Relaxed structures from a DFT study of these cases:
- Mo (Im-3m)
- pseudomorphic Mo on Al(110)

They can include metastable forms and reference structures, such as a clean host or a free molecule. Learned potentials proposed many of the starting structures, and made any amorphous part.

Whole layers (Al11Mo, net moment 1.2 μB), relaxed in r2SCAN+rVV10 with the first 3 atoms held:
12
Lattice="2.821 0 0 0 3.9895 0 0 0 36.1" pbc="T T F"
Al 0 0 2
Al 1.411 1.995 3.411
Al 0 0 4.821
Al 1.411 1.995 6.211
Al 0 0 7.634
Al 1.411 1.995 9.061
Al 0 0 10.477
Al 1.411 1.995 11.876
Al 0 0 13.282
Al 1.411 1.995 14.696
Al 0 0 16.201
Mo 1.411 1.995 17.261

Whole layers (Al11Mo, net moment 0.3 μB), relaxed in PBEsol with the first 3 atoms held:
12
Lattice="2.8386 0 0 0 4.0143 0 0 0 36.3245" pbc="T T F"
Al 0 0 2.012
Al 1.419 2.007 3.432
Al 0 0 4.851
Al 1.419 2.007 6.247
Al 0 0 7.675
Al 1.419 2.007 9.11
Al 0 0 10.53
Al 1.419 2.007 11.933
Al 0 0 13.342
Al 1.419 2.007 14.759
Al 0 0 16.291
Mo 1.419 2.007 17.293

Whole layers (Al11Mo, net moment 0.2 μB), relaxed in rev-vdW-DF2 with the first 3 atoms held:
12
Lattice="2.8594 0 0 0 4.0438 0 0 0 36.5913" pbc="T T F"
Al 0 0 2.027
Al 1.43 2.022 3.457
Al 0 0 4.887
Al 1.43 2.022 6.289
Al 0 0 7.724
Al 1.43 2.022 9.171
Al 0 0 10.6
Al 1.43 2.022 12.007
Al 0 0 13.424
Al 1.43 2.022 14.843
Al 0 0 16.4
Mo 1.43 2.022 17.385

Whole layers (Al11Mo, net moment 0.7 μB), relaxed in RPBE with the first 3 atoms held:
12
Lattice="2.8748 0 0 0 4.0656 0 0 0 36.7888" pbc="T T F"
Al 0 0 2.038
Al 1.437 2.033 3.476
Al 0 0 4.913
Al 1.437 2.033 6.324
Al 0 0 7.768
Al 1.437 2.033 9.221
Al 0 0 10.659
Al 1.437 2.033 12.078
Al 0 0 13.504
Al 1.437 2.033 14.933
Al 0 0 16.49
Mo 1.437 2.033 17.504

Whole layers (Al11Mo2, net moment 0.8 μB), relaxed in r2SCAN+rVV10 with the first 3 atoms held:
13
Lattice="2.821 0 0 0 3.9895 0 0 0 36.1" pbc="T T F"
Al 0 0 2
Al 1.411 1.995 3.411
Al 0 0 4.821
Al 1.415 1.995 6.22
Al 0.012 0 7.644
Al 1.43 1.995 9.065
Al 0.033 0.001 10.478
Al 1.45 1.995 11.883
Al 0.058 0.001 13.305
Al 1.459 1.995 14.71
Al 0.099 0.001 16.134
Mo 1.535 1.996 17.467
Mo 0.684 0.001 18.753

Whole layers (Al11Mo2), relaxed in PBEsol with the first 3 atoms held:
13
Lattice="2.8386 0 0 0 4.0143 0 0 0 36.3245" pbc="T T F"
Al 0 0 2.012
Al 1.419 2.007 3.432
Al 0 0 4.851
Al 1.423 2.007 6.257
Al 0.013 0 7.688
Al 1.443 2.007 9.116
Al 0.044 0 10.531
Al 1.475 2.007 11.943
Al 0.085 0 13.372
Al 1.499 2.007 14.786
Al 0.126 0 16.21
Mo 1.579 2.007 17.532
Mo 0.732 0 18.773

Whole layers (Al11Mo2), relaxed in rev-vdW-DF2 with the first 3 atoms held:
13
Lattice="2.8594 0 0 0 4.0438 0 0 0 36.5913" pbc="T T F"
Al 0 0 2.027
Al 1.43 2.022 3.457
Al 0 0 4.887
Al 1.436 2.022 6.299
Al 0.018 0 7.739
Al 1.462 2.022 9.177
Al 0.056 0 10.601
Al 1.5 2.022 12.019
Al 0.104 0 13.458
Al 1.527 2.022 14.875
Al 0.149 0 16.306
Mo 1.604 2.022 17.632
Mo 0.759 0 18.883

Whole layers (Al11Mo2, net moment 0.2 μB), relaxed in RPBE with the first 3 atoms held:
13
Lattice="2.8748 0 0 0 4.0656 0 0 0 36.7888" pbc="T T F"
Al 0 0 2.038
Al 1.437 2.033 3.476
Al 0 0 4.913
Al 1.442 2.033 6.336
Al 0.014 0 7.783
Al 1.464 2.033 9.229
Al 0.048 0 10.662
Al 1.498 2.033 12.09
Al 0.091 0 13.537
Al 1.524 2.033 14.966
Al 0.136 0 16.408
Mo 1.593 2.033 17.751
Mo 0.74 0 19.012

Whole layers (Al11Mo2, net moment 1.3 μB), relaxed in r2SCAN+rVV10 with the first 3 atoms held:
13
Lattice="2.821 0 0 0 3.9895 0 0 0 36.1" pbc="T T F"
Al 0 0 2
Al 1.411 1.995 3.411
Al 0 0 4.821
Al 1.411 1.995 6.212
Al 0 0 7.636
Al 1.411 1.995 9.053
Al 0 0 10.466
Al 1.411 1.995 11.87
Al 0 0 13.282
Al 1.411 1.995 14.693
Al 0 0 16.092
Mo 1.411 1.995 17.425
Mo 0 0 18.733

Whole layers (Al11Mo2, net moment 1 μB), relaxed in r2SCAN+rVV10 with the first 3 atoms held:
13
Lattice="2.821 0 0 0 3.9895 0 0 0 36.1" pbc="T T F"
Al 0 0 2
Al 1.411 1.995 3.411
Al 0 0 4.821
Al 1.411 1.995 6.217
Al 0 0 7.645
Al 1.411 1.995 9.07
Al 0 0 10.484
Al 1.411 1.995 11.88
Al 0 0 13.313
Al 1.411 1.995 14.702
Al 0 0 16.244
Mo 1.411 1.995 17.382
Mo 1.411 0 18.81

Whole layers (Al11Mo2), relaxed in r2SCAN+rVV10 with the first 3 atoms held:
13
Lattice="2.821 0 0 0 3.9895 0 0 0 36.1" pbc="T T F"
Al 0 0 2
Al 1.411 1.995 3.411
Al 0 0 4.821
Al 1.411 1.995 6.223
Al 0 0 7.651
Al 1.411 1.995 9.078
Al 0 0 10.491
Al 1.411 1.995 11.916
Al 0 0 13.322
Al 1.411 1.995 14.812
Al 0 0 16.062
Mo 0 1.995 17.808
Mo 1.411 0 18.459

Whole layers (Al11Mo2, net moment 1 μB), relaxed in r2SCAN+rVV10 with the first 3 atoms held:
13
Lattice="2.821 0 0 0 3.9895 0 0 0 36.1" pbc="T T F"
Al 0 0 2
Al 1.411 1.995 3.411
Al 0 0 4.821
Al 1.411 1.995 6.222
Al 0 0 7.647
Al 1.411 1.995 9.075
Al 0 0 10.474
Al 1.411 1.995 11.922
Al 0 0 13.276
Al 1.411 1.995 14.859
Al 0 0 15.972
Mo 0 1.995 17.466
Mo 0 0 18.843

Whole layers (Al11Mo3), relaxed in PBEsol with the first 3 atoms held:
14
Lattice="2.8386 0 0 0 4.0143 0 0 0 36.3245" pbc="T T F"
Al 0 0 2.012
Al 1.419 2.007 3.432
Al 0 0 4.851
Al 1.415 2.007 6.255
Al 2.834 0 7.683
Al 1.415 2.007 9.111
Al 0 0 10.53
Al 1.429 2.007 11.946
Al 0.018 0 13.367
Al 1.439 2.007 14.78
Al 2.811 0 16.216
Mo 1.446 2.007 17.514
Mo 0.393 0 18.886
Mo 2.27 2.007 19.957

Whole layers (Al11Mo3), relaxed in rev-vdW-DF2 with the first 3 atoms held:
14
Lattice="2.8594 0 0 0 4.0438 0 0 0 36.5913" pbc="T T F"
Al 0 0 2.027
Al 1.43 2.022 3.457
Al 0 0 4.887
Al 1.424 2.022 6.298
Al 2.854 0 7.734
Al 1.424 2.022 9.172
Al 0 0 10.598
Al 1.441 2.022 12.021
Al 0.022 0 13.45
Al 1.457 2.022 14.866
Al 2.829 0 16.311
Mo 1.457 2.022 17.608
Mo 0.392 0 18.991
Mo 2.286 2.022 20.068

Whole layers (Al11Mo3), relaxed in RPBE with the first 3 atoms held:
14
Lattice="2.8748 0 0 0 4.0656 0 0 0 36.7888" pbc="T T F"
Al 0 0 2.038
Al 1.437 2.033 3.476
Al 0 0 4.913
Al 1.434 2.033 6.335
Al 2.873 0 7.781
Al 1.436 2.033 9.228
Al 0.004 0 10.664
Al 1.451 2.033 12.097
Al 0.022 0 13.537
Al 1.461 2.033 14.965
Al 2.849 0 16.421
Mo 1.466 2.033 17.737
Mo 0.394 0 19.131
Mo 2.297 2.033 20.221

Whole layers (Al11Mo3), relaxed in r2SCAN+rVV10 with the first 3 atoms held:
14
Lattice="2.821 0 0 0 3.9895 0 0 0 36.1" pbc="T T F"
Al 0 0 2
Al 1.411 1.995 3.411
Al 0 0 4.821
Al 1.411 1.993 6.22
Al 0 3.986 7.646
Al 1.411 1.99 9.076
Al 0 3.983 10.488
Al 1.411 1.987 11.901
Al 0 3.981 13.31
Al 1.411 1.984 14.733
Al 0 3.977 16.195
Mo 1.411 1.981 17.454
Mo 0 3.975 18.953
Mo 1.41 1.98 19.941

Whole layers (Al11Mo3, net moment 0.2 μB), relaxed in r2SCAN+rVV10 with the first 3 atoms held:
14
Lattice="2.821 0 0 0 3.9895 0 0 0 36.1" pbc="T T F"
Al 0 0 2
Al 1.411 1.995 3.411
Al 0 0 4.821
Al 1.411 1.995 6.219
Al 0 0 7.641
Al 1.411 1.995 9.065
Al 0 0.001 10.475
Al 1.411 1.995 11.889
Al 0 0.001 13.295
Al 1.411 1.996 14.73
Al 0 0.001 16.107
Mo 1.411 1.996 17.498
Mo 0 0.001 18.796
Mo 0 1.996 20.104

Whole layers (Al11Mo3), relaxed in r2SCAN+rVV10 with the first 3 atoms held:
14
Lattice="2.821 0 0 0 3.9895 0 0 0 36.1" pbc="T T F"
Al 0 0 2
Al 1.411 1.995 3.411
Al 0 0 4.821
Al 1.411 1.995 6.218
Al 0 0 7.645
Al 1.411 1.995 9.076
Al 0 0 10.493
Al 1.411 1.995 11.897
Al 0 0 13.313
Al 1.411 1.995 14.717
Al 0 0 16.258
Mo 1.411 1.995 17.391
Mo 1.411 0 18.996
Mo 0 1.995 19.994

Whole layers (Al11Mo3, net moment 0.8 μB), relaxed in r2SCAN+rVV10 with the first 3 atoms held:
14
Lattice="2.821 0 0 0 3.9895 0 0 0 36.1" pbc="T T F"
Al 0 0 2
Al 1.411 1.995 3.411
Al 0 0 4.821
Al 1.411 1.993 6.218
Al 0 3.987 7.645
Al 1.411 1.99 9.071
Al 0 3.983 10.489
Al 1.411 1.987 11.888
Al 0 3.98 13.323
Al 1.411 1.984 14.711
Al 0 3.977 16.247
Mo 1.411 1.982 17.439
Mo 1.411 3.976 18.956
Mo 1.411 1.981 20.282

Whole layers (Al11Mo3, net moment 0.2 μB), relaxed in r2SCAN+rVV10 with the first 3 atoms held:
14
Lattice="2.821 0 0 0 3.9895 0 0 0 36.1" pbc="T T F"
Al 0 0 2
Al 1.411 1.995 3.411
Al 0 0 4.821
Al 1.411 1.995 6.228
Al 0 0 7.652
Al 1.411 1.995 9.081
Al 0 0 10.488
Al 1.411 1.994 11.943
Al 0 3.989 13.301
Al 1.411 1.994 14.879
Al 0 3.989 16.002
Mo 0 1.994 17.563
Mo 1.411 3.989 18.809
Mo 0 1.994 19.995

Whole layers (Al11Mo3), relaxed in r2SCAN+rVV10 with the first 3 atoms held:
14
Lattice="2.821 0 0 0 3.9895 0 0 0 36.1" pbc="T T F"
Al 0 0 2
Al 1.411 1.995 3.411
Al 0 0 4.821
Al 1.411 1.995 6.226
Al 0 0 7.648
Al 1.411 1.995 9.076
Al 0 0 10.476
Al 1.411 1.995 11.93
Al 0 0 13.284
Al 1.411 1.995 14.88
Al 0 0 15.988
Mo 0 1.995 17.544
Mo 1.411 0 18.653
Mo 1.411 1.995 20.055

Whole layers (Al11Mo3), relaxed in r2SCAN+rVV10 with the first 3 atoms held:
14
Lattice="2.821 0 0 0 3.9895 0 0 0 36.1" pbc="T T F"
Al 0 0 2
Al 1.411 1.995 3.411
Al 0 0 4.821
Al 1.411 1.995 6.224
Al 0 0 7.646
Al 1.411 1.995 9.077
Al 0 0 10.476
Al 1.411 1.995 11.93
Al 0 0.001 13.273
Al 1.411 1.995 14.868
Al 0 0.001 15.975
Mo 0 1.995 17.479
Mo 0 0.001 19
Mo 1.411 1.995 20.032

Whole layers (Al11Mo3, net moment 0.8 μB), relaxed in r2SCAN+rVV10 with the first 3 atoms held:
14
Lattice="2.821 0 0 0 3.9895 0 0 0 36.1" pbc="T T F"
Al 0 0 2
Al 1.411 1.995 3.411
Al 0 0 4.821
Al 1.411 1.994 6.226
Al 0 3.988 7.649
Al 1.411 1.993 9.08
Al 0 3.987 10.478
Al 1.411 1.991 11.932
Al 0 3.986 13.283
Al 1.411 1.99 14.871
Al 0 3.984 15.971
Mo 0 1.989 17.511
Mo 0 3.984 18.986
Mo 0 1.989 20.349

Whole layers (Al11Mo3), relaxed in r2SCAN+rVV10 with the first 3 atoms held:
14
Lattice="2.821 0 0 0 3.9895 0 0 0 36.1" pbc="T T F"
Al 0 0 2
Al 1.411 1.995 3.411
Al 0 0 4.821
Al 1.405 1.995 6.218
Al 2.812 0.001 7.643
Al 1.399 1.997 9.066
Al 2.809 0.002 10.481
Al 1.401 1.998 11.89
Al 2.815 0.004 13.307
Al 1.4 1.999 14.718
Al 2.779 0.004 16.147
Mo 1.424 1.999 17.45
Mo 0.386 0.004 18.856
Mo 2.266 1.999 19.972

Whole layers (Al11Mo), relaxed in r2SCAN+rVV10 with the first 3 atoms held:
12
Lattice="2.821 0 0 0 3.9895 0 0 0 36.1" pbc="T T F"
Al 0 0 2
Al 1.411 1.995 3.411
Al 0 0 4.821
Al 1.411 1.995 6.205
Al 0 0 7.619
Al 1.411 1.995 9.035
Al 0 0 10.439
Al 1.411 1.995 11.837
Al 0 0 13.243
Al 1.411 1.995 14.616
Mo 0 0 15.933
Al 1.411 1.995 17.185

Whole layers (Al11Mo), relaxed in PBEsol with the first 3 atoms held:
12
Lattice="2.8386 0 0 0 4.0143 0 0 0 36.3245" pbc="T T F"
Al 0 0 2.012
Al 1.419 2.007 3.432
Al 0 0 4.851
Al 1.419 2.007 6.239
Al 0 0 7.657
Al 1.419 2.007 9.076
Al 0 0 10.485
Al 1.419 2.007 11.882
Al 0 0 13.29
Al 1.419 2.007 14.666
Mo 0 0 15.969
Al 1.419 2.007 17.218

Whole layers (Al11Mo), relaxed in rev-vdW-DF2 with the first 3 atoms held:
12
Lattice="2.8594 0 0 0 4.0438 0 0 0 36.5913" pbc="T T F"
Al 0 0 2.027
Al 1.43 2.022 3.457
Al 0 0 4.887
Al 1.43 2.022 6.279
Al 0 0 7.706
Al 1.43 2.022 9.133
Al 0 0 10.55
Al 1.43 2.022 11.951
Al 0 0 13.359
Al 1.43 2.022 14.741
Mo 0 0 16.043
Al 1.43 2.022 17.309

Whole layers (Al11Mo), relaxed in RPBE with the first 3 atoms held:
12
Lattice="2.8748 0 0 0 4.0656 0 0 0 36.7888" pbc="T T F"
Al 0 0 2.038
Al 1.437 2.033 3.476
Al 0 0 4.913
Al 1.437 2.033 6.316
Al 0 0 7.752
Al 1.437 2.033 9.187
Al 0 0 10.614
Al 1.437 2.033 12.026
Al 0 0 13.448
Al 1.437 2.033 14.839
Mo 0 0 16.161
Al 1.437 2.033 17.424
